Relaxed point defects in Ba4CoNbTa2O12 (R-3m)

Each is one defect in a periodic cell, named by the atoms that it adds and removes. Nearby atoms may have rearranged, and its site needn't be the most stable one. Unless it was free, the lattice is the bulk crystal's, which may come from another functional.

One O vacancy (Ba16Co4Nb4O47Ta8, net moment 0.2 μB), relaxed in r2SCAN:
79
Lattice="-5.7872 10.0214 0.0062 -5.7872 -10.0214 -0.0062 5.7872 -3.3346 9.5179" pbc="T T T"
Ba -5.822 -6.662 1.072
Ba -8.683 -1.717 1.09
Ba -2.89 -1.668 1.088
Ba -5.745 3.367 1.096
O -9.95 0.819 1.246
O -8.571 3.196 1.241
O -7.166 -4.154 1.282
O -4.378 -4.157 1.286
O -1.386 -4.149 1.288
O -5.797 -1.715 1.29
O 0.011 -1.73 1.288
O -4.305 0.87 1.292
O -1.483 0.862 1.287
O -2.876 3.277 1.283
O -4.384 5.873 1.293
Ta -5.777 -3.343 2.312
Ta -2.885 1.668 2.317
Ta -5.782 6.68 2.318
Ta -2.973 -8.302 2.41
Ba -2.878 -4.987 3.479
Ba -5.77 -0.006 3.487
Ba -0.014 -0.021 3.478
Ba -2.886 5.007 3.477
O -4.301 -7.531 3.604
O -5.772 -5.024 3.597
O 0.009 -5.027 3.601
O -7.224 -2.52 3.612
O -4.316 -2.503 3.6
O -1.443 -2.504 3.608
O 1.469 -2.499 3.602
O -8.627 -0.018 3.559
O -2.881 -0.016 3.602
O -7.195 2.474 3.562
O -4.318 2.508 3.61
O -1.427 2.504 3.6
Nb -8.666 -1.681 4.749
Nb -5.77 3.335 4.75
Nb -2.885 -1.673 4.753
Nb -0.023 3.356 4.777
O -4.337 -5.85 5.895
O -1.441 -5.856 5.887
O -2.883 -3.334 5.89
O -7.235 -0.841 5.893
O -4.323 -0.844 5.892
O -1.446 -0.846 5.891
O 1.463 -0.834 5.884
O -5.781 1.676 5.893
O 0.008 1.672 5.895
O -4.344 4.173 5.906
O -1.441 4.173 5.915
O -2.891 6.692 5.904
Ba -5.78 -3.345 6.041
Ba 0.009 -3.346 6.041
Ba -2.887 1.67 6.037
Ba -2.886 -8.351 6.058
Ta 0.006 -10.023 7.184
Ta -2.884 -5.018 7.183
Ta 2.895 -5.014 7.189
Ta 0.01 -0.001 7.188
O -1.385 -9.22 8.213
O -2.881 -6.626 8.216
O -4.286 -4.215 8.207
O -1.499 -4.194 8.232
O 1.503 -4.205 8.221
O -5.776 -1.611 8.219
O -0.009 -1.613 8.235
O -4.385 0.799 8.216
O -1.385 0.813 8.207
O 1.406 0.799 8.216
O -2.896 3.399 8.229
O -1.5 5.819 8.226
Ba 0.012 -6.671 8.401
Ba -2.9 -1.667 8.387
Ba 2.896 -1.684 8.408
Ba 0.004 3.346 8.409
Co -2.883 -8.352 9.507
Co -5.757 -3.342 9.508
Co 0.007 -3.339 9.495
Co -2.87 1.66 9.503
